Relaxed structures from a DFT study of these cases:
- interstitial C in Ni2Al3 (P-3m1)
- off-center C on Al's site in Ni2Al3 (P-3m1)
- off-center C on Ni's site in Ni2Al3 (P-3m1)

They can include metastable forms and reference structures, such as a clean host or a free molecule. Learned potentials proposed many of the starting structures, and made any amorphous part.

A periodic cell (Al108CNi72), relaxed in r2SCAN:
181
Lattice="0 0 14.5981 0 13.878 4.866 -12.0187 6.939 -4.866" pbc="T T T"
Al -9.984 7.996 -3.127
Ni -2.006 1.166 -0.719
Ni -4.019 4.643 -0.72
Ni -9.989 8.083 -0.671
Ni -6.018 8.098 -0.711
Ni -8.009 11.565 -0.709
Ni -10.012 15.03 -0.714
Al -5.994 3.462 0.013
Al -8.005 6.929 0.005
Al -4.012 6.947 -0.001
Al -10.004 10.404 0.025
Al -6.008 10.409 0
Al -8.011 13.876 0
Ni -3.971 2.307 0.719
Ni -6.006 5.779 0.713
Ni -8.002 9.252 0.721
Ni -10.019 12.715 0.704
Al -8.009 4.624 1.714
Al -4.005 4.628 1.708
Al 0 4.725 1.688
Al -10.006 8.088 1.729
Al -6.008 8.092 1.712
Al -2.002 8.1 1.709
Al -8.009 11.565 1.712
Al -4.005 11.564 1.713
Al -10.014 15.03 1.709
Al -6.008 15.03 1.711
Al -7.996 18.489 1.71
C 0 1.12 1.77
Al -10.016 12.72 3.149
Al -3.994 2.318 3.161
Al -6.009 5.781 3.155
Al -2.021 5.787 3.152
Al -4.011 9.247 3.153
Al -8.01 9.253 3.159
Al -6.01 12.714 3.153
Al -8.007 16.186 3.158
Al -9.997 19.6 3.166
Al 0 2.377 3.258
Ni 0 4.62 4.13
Ni -4.016 11.551 4.145
Ni -8.013 4.627 4.156
Ni -4.01 4.626 4.157
Ni -10.014 8.095 4.156
Ni -6.012 8.092 4.156
Ni -2.006 8.091 4.152
Ni -8.014 11.566 4.153
Ni 0 11.566 4.172
Ni -10.011 15.031 4.151
Ni -5.997 15.032 4.156
Ni -8.001 18.488 4.163
Al -4.004 13.867 4.849
Al -6.011 3.47 4.866
Al -2.014 3.465 4.891
Al -8.013 6.938 4.864
Al -4.007 6.937 4.866
Al 0 6.934 4.857
Al -10.016 10.411 4.866
Al -6.013 10.405 4.864
Al -2.007 10.389 4.856
Al -8.006 13.88 4.866
Al -10.01 17.339 4.875
Al 0 13.86 4.957
Ni 0 2.297 5.603
Ni -10.016 5.785 5.585
Ni -6.01 5.783 5.578
Ni -2 5.776 5.57
Ni -4.011 9.244 5.579
Ni 0 9.237 5.579
Ni -8.014 9.252 5.581
Ni -10.01 12.727 5.568
Ni -6.007 12.72 5.576
Ni -2.046 12.667 5.57
Ni -8.003 16.187 5.58
Ni -10.014 19.657 5.581
Al -4.01 4.626 6.578
Al 0 4.626 6.571
Al -10.012 8.097 6.571
Al -6.01 8.091 6.578
Al -2.005 8.091 6.575
Al -4.023 11.55 6.576
Al 0 11.535 6.583
Al -8.013 11.57 6.575
Al -2.035 14.935 6.605
Al -10.012 15.043 6.572
Al -5.994 15.035 6.58
Al -4.009 2.314 8.025
Al 0 2.314 8.026
Al -6.009 5.775 8.019
Al -2.002 5.781 8.015
Al -4.012 9.247 8.024
Al 0 9.236 8.023
Al -7.999 9.262 8.019
Al -10.015 12.749 8.008
Al -6.005 12.721 8.021
Al -2.022 12.661 8.033
Al -8.004 16.191 8.019
Al -10.017 19.657 8.026
Ni -4.004 4.627 9.019
Ni 0 4.631 9.014
Ni -10.013 8.105 9.013
Ni -6.022 8.093 9.023
Ni -2.008 8.092 9.017
Ni -4.018 11.549 9.029
Ni -8 11.582 9.012
Ni 0 11.556 9.02
Ni -10.01 15.049 9.016
Ni -6.001 15.037 9.021
Ni -2.03 15.022 9.061
Al 0 0.002 9.732
Al -6.006 3.466 9.73
Al -2.003 3.472 9.732
Al -8.015 6.928 9.715
Al -4.013 6.941 9.732
Al 0 6.942 9.729
Al -6.024 10.401 9.745
Al -2.009 10.4 9.741
Al -9.988 10.451 9.651
Al -8.006 13.886 9.731
Al -4.013 13.868 9.737
Al -10.015 17.354 9.735
Al 0 13.864 9.755
Ni -4.005 2.313 10.447
Ni 0 2.318 10.431
Ni -6.011 5.781 10.442
Ni -2.009 5.788 10.434
Ni -4.016 9.248 10.446
Ni 0 9.254 10.442
Ni -10.009 12.74 10.437
Ni -6.013 12.718 10.445
Ni -2.004 12.718 10.447
Ni -8.012 16.193 10.441
Ni -8.048 9.246 10.451
Ni -4.017 16.191 10.453
Al -2.007 1.158 11.437
Al -4.006 4.631 11.441
Al 0 4.645 11.43
Al -6.025 8.096 11.446
Al -2.007 8.104 11.438
Al -8.014 11.567 11.44
Al -4.009 11.563 11.446
Al 0 11.562 11.447
Al -10.017 15.039 11.441
Al -6.011 15.031 11.444
Al -8.014 18.503 11.445
Al -2.013 15.027 11.462
Al 0 2.31 12.83
Al -4.02 2.323 12.886
Al -6.014 5.782 12.887
Al -2.003 5.81 12.874
Al -8.025 9.257 12.893
Al -4.014 9.252 12.885
Al 0 9.258 12.885
Al -9.998 12.726 12.884
Al -6.01 12.72 12.887
Al -2.002 12.718 12.892
Al -8.007 16.186 12.885
Al -10.029 19.665 12.895
Ni 0 4.665 13.852
Ni -2.009 8.11 13.882
Ni -4.006 11.566 13.888
Ni 0 11.566 13.891
Ni -6.007 15.031 13.888
Ni -2.005 15.034 13.888
Ni -8.003 18.49 13.877
Al -2.031 3.512 14.518
Al 0 6.959 14.57
Al -2.004 10.415 14.601
Al -4.006 13.877 14.596
Al -10.012 17.328 14.588
Ni 0 2.498 15.168
Ni -2.01 5.801 15.303
Ni -4.006 9.254 15.307
Ni 0 9.259 15.311
Ni -6.009 12.722 15.31
Ni -2.002 12.724 15.317
Ni -8.008 16.183 15.311
Ni -9.973 19.606 15.302
Al 0 11.565 16.316
Al 0 9.25 17.755
Al -1.99 12.726 17.761

A periodic cell (Al107CNi72), relaxed in r2SCAN:
180
Lattice="0 0 14.5981 0 13.878 4.866 -12.0187 6.939 -4.866" pbc="T T T"
C -11.825 7.051 -4.491
Al -10.003 8.103 -3.112
Ni -1.948 1.147 -0.743
Ni -8.02 4.629 -0.723
Ni -4.002 4.613 -0.71
Ni -10.018 8.094 -0.702
Ni -6.006 8.095 -0.711
Ni -8.012 11.568 -0.711
Ni -10.025 15.044 -0.71
Ni -11.999 18.556 -0.743
Al -6.008 3.468 -0.009
Al -8.011 6.939 0.006
Al -4.001 6.933 0.003
Al -10.015 10.41 0.006
Al -6.007 10.41 0.002
Al -8.015 13.885 0.003
Ni -6.007 5.78 0.708
Ni -8.01 9.253 0.718
Ni -10.016 12.725 0.708
Al -8.007 4.623 1.706
Al -3.999 4.626 1.711
Al -0.005 4.6 1.704
Al -10.013 8.097 1.716
Al -6.005 8.098 1.714
Al -1.996 8.096 1.712
Al -8.008 11.568 1.714
Al -3.998 11.57 1.704
Al -10.012 15.041 1.711
Al -6.005 15.041 1.712
Al -8.038 18.512 1.704
Al -2.045 1.213 1.755
Al -11.991 18.439 1.755
Al -10.01 5.779 3.148
Al -4.029 2.329 3.173
Al -0.002 2.305 3.171
Al -6.007 5.785 3.154
Al -2.002 5.788 3.155
Al -8.01 9.253 3.16
Al -3.99 9.258 3.156
Al -10.012 12.722 3.154
Al -5.996 12.733 3.156
Al -12.016 16.163 3.173
Al -8.007 16.189 3.155
Al -10.023 19.662 3.171
Ni -8.009 4.624 4.149
Ni -0.001 4.618 4.143
Ni -2.006 1.163 4.168
Ni -4.008 4.638 4.158
Ni -10.015 8.096 4.15
Ni -6.003 8.104 4.158
Ni -1.99 8.121 4.158
Ni -8.001 11.566 4.158
Ni -3.997 11.57 4.157
Ni -10.006 15.026 4.158
Ni -5.98 15.033 4.158
Ni -12.014 18.498 4.168
Al 0 0 4.887
Al -6.012 3.472 4.871
Al -2.007 3.475 4.87
Al -8.009 6.94 4.865
Al -0.001 6.941 4.857
Al -3.999 6.958 4.872
Al -10.013 10.411 4.865
Al -6.009 10.409 4.874
Al -1.974 10.481 4.865
Al -7.993 13.875 4.872
Al -3.929 13.867 4.865
Al -10.013 17.341 4.87
Ni -1.542 12.988 5.52
Ni -4.011 2.316 5.585
Ni -0.001 2.315 5.584
Ni -10.014 5.782 5.559
Ni -6.005 5.788 5.578
Ni -2.002 5.789 5.575
Ni -8.023 9.246 5.587
Ni -3.983 9.285 5.577
Ni -0.002 9.258 5.588
Ni -10.009 12.722 5.578
Ni -5.969 12.725 5.577
Ni -8.007 16.189 5.575
Ni -4.002 16.186 5.588
Ni -10.014 19.658 5.584
Al -2.009 1.159 6.581
Al -8.007 4.623 6.567
Al -4.01 4.633 6.58
Al 0 4.633 6.573
Al -10.041 8.081 6.573
Al -6.011 8.106 6.579
Al -2.003 8.107 6.576
Al -8.005 11.558 6.579
Al -3.995 11.572 6.573
Al -10.011 15.028 6.58
Al -5.999 15.029 6.576
Al -4.012 2.317 8.022
Al 0 2.319 8.014
Al -6.021 5.794 8.022
Al -2.005 5.787 8.02
Al -8.054 9.228 8.028
Al -4.009 9.249 8.02
Al -10.012 12.706 8.022
Al -6.013 12.721 8.02
Al -1.967 12.742 8.009
Al -8.01 16.187 8.02
Ni -2.006 1.159 9.012
Ni -8.027 4.636 9.025
Ni -4.016 4.629 9.022
Ni 0 4.63 9.015
Ni -10.198 7.99 9.036
Ni -6.038 8.095 9.022
Ni -2.009 8.091 9.023
Ni -12.017 11.547 9.025
Ni -8.027 11.541 9.022
Ni -3.991 11.574 8.997
Ni -10.018 15.025 9.022
Ni -6.017 15.032 9.023
Al -0.001 -0.001 9.704
Al -6.016 3.473 9.738
Al -2.006 3.473 9.728
Al -8.072 6.938 9.726
Al -4.023 6.939 9.736
Al 0.001 6.936 9.737
Al -10.046 10.358 9.726
Al -6.015 10.406 9.717
Al -2.002 10.406 9.727
Al -8.021 13.864 9.736
Al -4.007 13.88 9.727
Al -10.014 17.343 9.728
Ni -4.006 2.313 10.444
Ni 0 2.315 10.425
Ni -6.039 5.786 10.443
Ni -2.01 5.785 10.443
Ni -8.035 9.239 10.448
Ni -4.012 9.254 10.438
Ni -10.027 12.694 10.443
Ni -6.011 12.716 10.438
Ni -2.003 12.721 10.438
Ni -8.014 16.184 10.443
Ni 0 9.246 10.451
Al -4.014 4.624 11.444
Al 0 4.633 11.433
Al -6.02 8.092 11.441
Al -2.007 8.093 11.445
Al -8.021 11.558 11.441
Al -4.009 11.563 11.432
Al -0.001 11.559 11.447
Al -10.022 15.029 11.444
Al -6.014 15.032 11.445
Al -0.022 2.339 12.846
Al -10.004 19.628 12.846
Al -3.976 2.3 12.891
Al -6.014 5.782 12.885
Al -2.008 5.772 12.888
Al 0.001 9.245 12.888
Al -8.004 9.257 12.899
Al -4.01 9.251 12.884
Al -10.019 12.718 12.885
Al -6.012 12.719 12.884
Al -2.008 12.719 12.877
Al -12.015 16.223 12.891
Al -8.024 16.192 12.888
Ni -2.001 8.088 13.888
Ni -4.008 11.564 13.879
Ni 0.001 11.562 13.878
Ni -6.015 15.04 13.888
Al -1.985 3.446 14.59
Al 0 6.932 14.604
Al -2.003 10.405 14.591
Al -4.009 13.879 14.591
Al -10.027 17.375 14.59
Ni -0.012 2.041 15.278
Ni -1.995 5.766 15.309
Ni -4.005 9.251 15.309
Ni 0.001 9.252 15.31
Ni -6.01 12.723 15.309
Ni -2.002 12.722 15.293
Ni -8.022 16.206 15.309
Ni -10.257 19.786 15.278
Al -0.003 11.574 16.292
Al -1.997 15.028 16.292
Al -2.001 12.723 17.73

A periodic cell (Al107CNi72), relaxed in r2SCAN:
180
Lattice="0 0 14.5981 0 13.878 4.866 -12.0187 6.939 -4.866" pbc="T T T"
Al -10.002 8.081 -3.12
Ni -1.78 1.053 -0.676
Ni -3.999 4.614 -0.712
Ni -10.019 8.096 -0.702
Ni -6.01 8.094 -0.714
Ni -8.012 11.567 -0.714
Ni -10.023 15.047 -0.71
Al -6.001 3.464 -0.006
Al -1.994 3.463 0.014
Al -8.013 6.937 0
Al -4.006 6.934 -0.002
Al -10.015 10.411 0.004
Al -6.01 10.407 -0.001
Al -10.028 17.36 0.009
Ni -3.978 2.298 0.702
Ni -6.007 5.776 0.709
Ni -8.012 9.252 0.714
Ni -10.015 12.726 0.711
Al -8.01 4.624 1.709
Al -4 4.625 1.709
Al 0 4.63 1.714
Al -10.013 8.096 1.715
Al -6.009 8.095 1.712
Al -2 8.099 1.714
Al -8.01 11.565 1.712
Al -4.012 11.563 1.704
Al -10.013 15.039 1.714
Al -6.007 15.034 1.713
Al -8.04 18.515 1.704
Al -4.005 2.316 3.159
Al 0 2.312 3.167
Al -10.013 5.782 3.154
Al -6.008 5.783 3.153
Al -2.003 5.787 3.155
Al -8.01 9.253 3.159
Al -4.002 9.255 3.155
Al -10.011 12.722 3.154
Al -6.002 12.724 3.155
Al -8.006 16.192 3.154
Al -10.032 19.658 3.162
Ni -10.015 8.097 4.15
Ni -4.004 11.565 4.145
Ni -8.015 18.504 4.149
Ni -1.999 1.157 4.164
Ni -8.011 4.625 4.151
Ni -4.007 4.628 4.152
Ni 0 4.623 4.153
Ni -6.009 8.098 4.158
Ni -1.996 8.108 4.156
Ni -8.008 11.565 4.158
Ni 0 11.627 4.159
Ni -10.009 15.032 4.158
Ni -5.985 15.03 4.154
Al -6.009 3.468 4.865
Al -2.004 3.472 4.87
Al -8.011 6.938 4.863
Al -4.003 6.946 4.865
Al 0 6.937 4.86
Al -10.015 10.413 4.865
Al -6.009 10.408 4.874
Al -1.991 10.421 4.875
Al -7.999 13.879 4.865
Al -3.962 13.873 4.867
Al -10.013 17.344 4.869
Ni -4.007 2.313 5.58
Ni 0 2.314 5.583
Ni -10.015 5.787 5.576
Ni -6.006 5.782 5.575
Ni -2.004 5.787 5.577
Ni -8.022 9.247 5.589
Ni 0 9.239 5.59
Ni -4.003 9.263 5.578
Ni -10.01 12.728 5.578
Ni -5.989 12.72 5.577
Ni -1.94 12.732 5.583
Ni -8.003 16.191 5.576
Ni -10.015 19.658 5.581
Al -2.006 1.157 6.582
Al -8.007 4.624 6.57
Al -4.009 4.626 6.578
Al 0 4.631 6.576
Al -10.024 8.085 6.565
Al -6.012 8.095 6.579
Al -2.006 8.1 6.58
Al -8.009 11.564 6.579
Al -3.978 11.576 6.57
Al 0 11.563 6.59
Al -10.013 15.036 6.579
Al -5.996 15.026 6.574
Al -2.016 15.02 6.612
Al -4.008 2.314 8.025
Al 0 2.317 8.016
Al -6.017 5.785 8.021
Al -2.007 5.783 8.02
Al -8.034 9.243 8.026
Al -4.013 9.253 8.02
Al 0 9.255 8.028
Al -10.01 12.721 8.023
Al -6.005 12.716 8.019
Al -1.987 12.719 8.028
Al -8.007 16.188 8.019
Ni -2.003 1.158 9.016
Ni -4.011 4.626 9.024
Ni 0 4.63 9.015
Ni -6.033 8.091 9.02
Ni -2.01 8.093 9.024
Ni -8.02 11.553 9.021
Ni -4.004 11.565 9.016
Ni 0 11.561 9.036
Ni -10.014 15.035 9.023
Ni -6.008 15.033 9.018
Ni -10.238 7.992 9.056
Al 0 0.001 9.717
Al -6.01 3.469 9.74
Al -2.004 3.474 9.732
Al -8.057 6.934 9.733
Al -4.02 6.94 9.731
Al 0 6.945 9.723
Al -10.024 10.402 9.746
Al -6.018 10.403 9.726
Al -2.006 10.405 9.735
Al -8.013 13.873 9.73
Al -4.006 13.876 9.732
Al -10.014 17.348 9.731
Al 0 13.876 9.753
Ni 0 2.319 10.433
Ni -6.029 5.781 10.443
Ni -2.009 5.789 10.444
Ni -8.04 9.237 10.434
Ni 0 9.249 10.449
Ni -4.016 9.252 10.442
Ni -10.022 12.72 10.443
Ni -6.011 12.715 10.441
Ni -2.004 12.719 10.447
Ni -8.011 16.187 10.442
Ni -3.997 2.308 10.455
Al -4.009 4.625 11.445
Al 0 4.668 11.427
Al -6.023 8.087 11.44
Al -2.006 8.097 11.445
Al -8.019 11.564 11.441
Al -4.009 11.563 11.441
Al -10.019 15.038 11.446
Al -6.01 15.034 11.444
Al 0 11.56 11.451
Al 0 2.393 12.823
Al -3.985 2.304 12.892
Al -6.013 5.777 12.885
Al -2.009 5.782 12.889
Al -4.012 9.249 12.885
Al 0 9.249 12.891
Al -8.014 9.255 12.891
Al -10.015 12.726 12.887
Al -6.011 12.722 12.885
Al -2.006 12.721 12.886
Al -8.016 16.194 12.887
Al -10.023 19.624 12.875
Ni 0 4.622 13.883
Ni -2.004 8.096 13.889
Ni -4.007 11.564 13.884
Ni 0 11.565 13.887
Ni -6.01 15.037 13.89
Ni -8.014 18.504 13.878
C 0 0.649 14.23
Al 0 6.942 14.601
Al -2.005 10.409 14.597
Al -8.016 13.885 14.597
Al -4.008 13.877 14.595
Ni 0 2.246 15.312
Ni -1.997 5.781 15.309
Ni -4.008 9.248 15.308
Ni 0 9.257 15.316
Ni -6.013 12.721 15.307
Ni -2.004 12.726 15.309
Ni -8.016 16.202 15.31
Ni -10.079 19.671 15.315
Al 0 11.57 16.304
Al -1.995 15.024 16.297
Al -1.996 12.685 17.741
Al 0 9.278 17.764

A periodic cell (Al107CNi72), relaxed in r2SCAN:
180
Lattice="0 0 14.5981 0 13.878 4.866 -12.0187 6.939 -4.866" pbc="T T T"
Al -8.015 4.629 -3.15
Al -10.172 8.154 -3.128
Ni -2.002 1.163 -0.709
Ni -8.016 4.631 -0.707
Ni -4.006 4.629 -0.712
Ni -10.201 8.124 -0.744
Ni -6.032 8.094 -0.714
Ni -8.014 11.569 -0.715
Ni -10.014 15.039 -0.709
Al -6.001 3.47 0.006
Al -8.044 6.947 -0.015
Al -4.015 6.943 -0.001
Al -10.024 10.45 -0.019
Al -10.015 17.356 0.002
Ni -3.981 2.317 0.724
Ni -6.018 5.786 0.71
Ni -8.045 9.249 0.689
Ni -10.011 12.74 0.717
Al -1.847 1.215 1.738
Al -8.004 4.623 1.716
Al -4.004 4.634 1.713
Al -9.995 8.095 1.71
Al -6.023 8.095 1.705
Al -2.008 8.098 1.714
Al -8.013 11.574 1.707
Al -4.008 11.567 1.712
Al -10.007 15.044 1.714
Al -6.005 15.035 1.71
Al 0 4.524 1.752
Al -3.972 2.307 3.144
Al -1.985 5.783 3.148
Al -8.015 9.259 3.15
Al -6.009 5.787 3.154
Al -4.011 9.256 3.155
Al -10.013 12.724 3.154
Al -6.003 12.726 3.157
Al -8.002 16.193 3.158
Al -10.024 19.642 3.161
C 0 1.561 3.694
Ni -1.818 1.185 4.122
Ni -10.02 8.097 4.142
Ni -6.014 8.101 4.15
Ni -8.009 4.624 4.157
Ni -4.005 4.63 4.151
Ni 0 4.714 4.185
Ni -2.005 8.1 4.157
Ni -8.01 11.565 4.151
Ni -4.004 11.571 4.16
Ni 0 11.569 4.156
Ni -10.01 15.027 4.156
Ni -5.999 15.035 4.16
Al -1.995 3.511 4.847
Al -5.999 3.467 4.856
Al -8.014 6.94 4.858
Al -4.01 6.943 4.859
Al 0 6.968 4.886
Al -10.015 10.409 4.86
Al -6.009 10.412 4.869
Al -2.004 10.417 4.868
Al -8.005 13.878 4.869
Al -3.993 13.885 4.895
Al -10.008 17.329 4.866
Ni 0 2.319 5.468
Ni -3.973 2.31 5.555
Ni -10.015 5.784 5.579
Ni -6.011 5.782 5.577
Ni -2.008 5.801 5.583
Ni -8.015 9.252 5.576
Ni -4.009 9.256 5.579
Ni 0 9.267 5.581
Ni -10.013 12.719 5.577
Ni -6.005 12.722 5.579
Ni -1.991 12.738 5.596
Ni -8.003 16.189 5.58
Ni -10.003 19.636 5.592
Al -8.011 4.628 6.578
Al -4.006 4.635 6.574
Al 0 4.637 6.575
Al -10.013 8.094 6.57
Al -6.014 8.096 6.576
Al -2.012 8.105 6.58
Al -8.012 11.564 6.578
Al -4.003 11.568 6.582
Al 0 11.566 6.584
Al -10.01 15.031 6.579
Al -5.996 15.039 6.582
Al -4.004 2.32 8.016
Al 0 2.313 7.999
Al -10.01 5.787 8.028
Al -6.016 5.787 8.023
Al -2.006 5.785 8.02
Al 0 9.24 8.022
Al -8.015 9.25 8.026
Al -4.016 9.254 8.024
Al -10.018 12.726 8.022
Al -6.006 12.722 8.021
Al -1.995 12.703 8.027
Al -8.005 16.187 8.023
Al -10.019 19.655 8.024
Ni -1.999 1.158 9.008
Ni -8.015 4.632 9.026
Ni -4.009 4.626 9.017
Ni 0 4.623 9.008
Ni -10.017 8.102 9.023
Ni -6.019 8.096 9.026
Ni -2.008 8.088 9.022
Ni 0 11.521 9.033
Ni -8.013 11.568 9.02
Ni -4.003 11.57 9.025
Ni -10.012 15.034 9.024
Ni -5.987 15.033 9.018
Al -6.01 3.473 9.735
Al -2.003 3.47 9.726
Al -4.013 6.939 9.735
Al 0 6.933 9.73
Al -10.016 10.421 9.726
Al -6.017 10.409 9.738
Al -2.01 10.39 9.732
Al -8.004 13.882 9.731
Al -3.975 13.886 9.717
Al -10.012 17.345 9.735
Al -8.026 6.946 9.761
Al 0 13.746 9.886
Ni -4.004 2.313 10.442
Ni 0 2.314 10.426
Ni -6.014 5.783 10.445
Ni -2.006 5.78 10.443
Ni -4.015 9.25 10.446
Ni 0 9.237 10.449
Ni -10.01 12.726 10.442
Ni -6.001 12.725 10.442
Ni -8.002 16.193 10.445
Ni -10.028 5.799 10.462
Ni -8.038 9.256 10.456
Ni -2.015 12.697 10.458
Al -4.007 4.625 11.444
Al 0 4.633 11.435
Al -6.023 8.1 11.448
Al -2.009 8.092 11.445
Al -8.015 11.573 11.445
Al -4.014 11.562 11.448
Al -10.01 15.037 11.446
Al -5.996 15.034 11.437
Al -2.024 15.034 11.442
Al 0 11.506 11.465
Al 0 2.321 12.844
Al -4.003 2.311 12.892
Al -6.013 5.783 12.887
Al -2 5.787 12.888
Al -8.046 9.246 12.876
Al -4.014 9.248 12.889
Al 0 9.22 12.899
Al -10.034 12.722 12.88
Al -6.01 12.726 12.886
Al -2 12.716 12.89
Al -8.008 16.195 12.887
Ni 0 4.635 13.888
Ni -2.007 8.095 13.89
Ni -4.01 11.563 13.889
Ni 0 11.555 13.892
Ni -6.005 15.04 13.882
Al 0 0 14.561
Al -2.003 3.482 14.592
Al 0 6.931 14.635
Al -6.02 10.406 14.588
Al -2.007 10.406 14.601
Al -8.009 13.882 14.591
Al -4.004 13.879 14.59
Al 0 13.876 14.592
Ni 0 2.33 15.185
Ni -2.009 5.787 15.308
Ni -4.016 9.254 15.311
Ni 0 9.253 15.314
Ni -6.008 12.721 15.309
Ni -2.004 12.723 15.311
Ni -8.009 16.195 15.311
Al 0 11.57 16.314
Al -2.006 15.033 16.302
Al 0 9.258 17.755
Al -2.009 12.726 17.76

A periodic cell (Al107CNi72), relaxed in r2SCAN:
180
Lattice="0 0 14.5981 0 13.878 4.866 -12.0187 6.939 -4.866" pbc="T T T"
Al -8.015 4.633 -3.157
Al -9.94 8.058 -3.169
Al -12.014 11.649 -3.169
C -11.504 9.549 -1.09
Ni -8.014 4.636 -0.714
Ni -3.989 4.614 -0.704
Ni -6.014 8.094 -0.71
Ni -10.134 8.195 -0.748
Ni -11.992 11.412 -0.748
Ni -7.991 11.577 -0.711
Ni -10.02 15.032 -0.71
Al -6.01 3.474 -0.002
Al -4.005 6.931 0.001
Al -8.038 6.958 -0.028
Al -12.015 13.847 -0.028
Al -10.022 17.352 0.001
Al -0.005 0.091 0.063
Al -1.927 3.42 0.063
Al -9.937 10.454 0.095
Ni -4.005 2.315 0.703
Ni -10.024 5.801 0.696
Ni -6.021 5.789 0.71
Ni -8 9.254 0.717
Ni -10.008 12.731 0.717
Al -8.016 4.634 1.706
Al -4.015 4.627 1.705
Al -9.997 8.079 1.717
Al -6.008 8.092 1.712
Al -1.998 8.09 1.709
Al -7.982 11.582 1.723
Al -4.002 11.563 1.711
Al -10.018 15.037 1.712
Al -6.009 15.039 1.711
Ni -0.05 2.284 2.142
Al -4.029 2.328 3.158
Al -6.016 5.784 3.154
Al -2.022 5.781 3.153
Al -4.002 9.247 3.154
Al -12.017 9.253 3.159
Al -8.011 9.256 3.158
Al -10.011 12.721 3.158
Al -6 12.727 3.158
Al -8.015 16.197 3.154
Al -10.026 19.645 3.153
Ni -1.997 1.16 4.132
Ni -4.013 4.629 4.149
Ni -8.019 4.629 4.151
Ni -10.015 8.096 4.152
Ni -6.011 8.095 4.156
Ni -1.995 8.089 4.152
Ni -8.008 11.568 4.155
Ni -4.006 11.557 4.151
Ni -0.002 11.586 4.162
Ni -10.017 15.034 4.156
Ni -6.016 15.038 4.151
Ni -2.017 15.026 4.162
Al -4.026 13.866 4.849
Al -2.04 3.463 4.885
Al -8.015 6.94 4.865
Al -4.005 6.941 4.865
Al -10.016 10.408 4.864
Al -6.009 10.405 4.868
Al -1.999 10.405 4.864
Al -8.015 13.88 4.868
Al -10.014 17.348 4.865
Ni -0.007 2.309 5.555
Ni -10.018 5.786 5.577
Ni -6.011 5.784 5.578
Ni -1.992 5.766 5.562
Ni 0 9.239 5.576
Ni -8.016 9.251 5.58
Ni -4.003 9.25 5.577
Ni -10.018 12.719 5.58
Ni -6.019 12.716 5.579
Ni -2.001 12.722 5.569
Ni -8.012 16.195 5.577
Al -4.017 4.628 6.577
Al -0.005 4.651 6.583
Al -10.033 8.105 6.579
Al -6.009 8.096 6.578
Al -1.998 8.088 6.572
Al -8.019 11.561 6.58
Al -4.008 11.568 6.575
Al -0.004 11.557 6.571
Al -10.015 15.035 6.578
Al -6.007 15.031 6.575
Al -2.134 14.959 6.591
Al -4.004 2.314 8.021
Al -6.01 5.782 8.021
Al -2.007 5.778 8.019
Al -0.002 9.245 8.02
Al -8.016 9.256 8.022
Al -4.005 9.252 8.019
Al -10.014 12.716 8.022
Al -6.018 12.717 8.022
Al -2.001 12.694 8.024
Al -8.011 16.192 8.019
Al -10.021 19.659 8.019
Ni -2.002 1.157 9.015
Ni -4.007 4.626 9.018
Ni 0 4.626 9.018
Ni -9.995 8.08 9.009
Ni -6.008 8.098 9.02
Ni -2.004 8.089 9.017
Ni -8.032 11.554 9.028
Ni -4.01 11.564 9.022
Ni 0 11.557 9.016
Ni -10.013 15.034 9.02
Ni -6.013 15.032 9.022
Al 0 0.002 9.731
Al -6.009 3.469 9.733
Al -2.001 3.469 9.731
Al -7.996 6.929 9.719
Al -4.006 6.939 9.733
Al 0 6.936 9.731
Al -6.017 10.409 9.735
Al -2.007 10.4 9.733
Al -8.016 13.871 9.735
Al -3.998 13.883 9.706
Al -10.015 17.348 9.733
Al -6.018 17.349 9.733
Al -10.095 10.363 9.769
Al -0.024 13.849 9.751
Ni -4 2.314 10.446
Ni 0 2.313 10.445
Ni -10.028 5.799 10.442
Ni -6.002 5.778 10.445
Ni -2.001 5.779 10.443
Ni -8.033 9.253 10.446
Ni -4.01 9.251 10.443
Ni 0.001 9.25 10.444
Ni -10.025 12.704 10.446
Ni -6.007 12.723 10.444
Ni -2.009 12.716 10.443
Ni -8.015 16.188 10.443
Ni -4.014 16.189 10.443
Al -1.984 1.168 11.449
Al -4.001 4.624 11.445
Al 0 4.607 11.445
Al -6.013 8.091 11.441
Al -2.005 8.094 11.442
Al -8.011 11.566 11.44
Al -4.007 11.564 11.443
Al -0.004 11.555 11.443
Al -10.021 15.033 11.441
Al -6.01 15.034 11.443
Al -2.012 15.029 11.435
Al -8.015 18.503 11.442
Al -4.001 2.319 12.887
Al -6.005 5.78 12.888
Al -2.007 5.775 12.887
Al -4.008 9.249 12.886
Al -7.984 9.273 12.893
Al -0.001 9.251 12.887
Al -9.983 12.736 12.893
Al -6.001 12.726 12.885
Al -2.001 12.723 12.887
Al -8.016 16.191 12.886
Al -10.024 19.661 12.887
Al 0 2.313 12.952
Ni -0.003 4.651 13.875
Ni -2.007 8.094 13.886
Ni -3.999 11.568 13.887
Ni 0 11.564 13.884
Ni -6.003 15.039 13.887
Ni -8.015 18.502 13.886
Al 0 6.958 14.585
Al -5.994 10.41 14.6
Al -2.003 10.409 14.599
Al -8.003 13.89 14.6
Al -4.002 13.88 14.602
Ni -1.995 5.763 15.308
Ni -4.003 9.246 15.309
Ni 0 9.26 15.311
Ni -6.004 12.725 15.31
Ni -1.999 12.727 15.312
Ni -8.016 16.197 15.309
Al 0.001 11.57 16.311
Al 0 9.257 17.754
Al -1.995 12.723 17.753
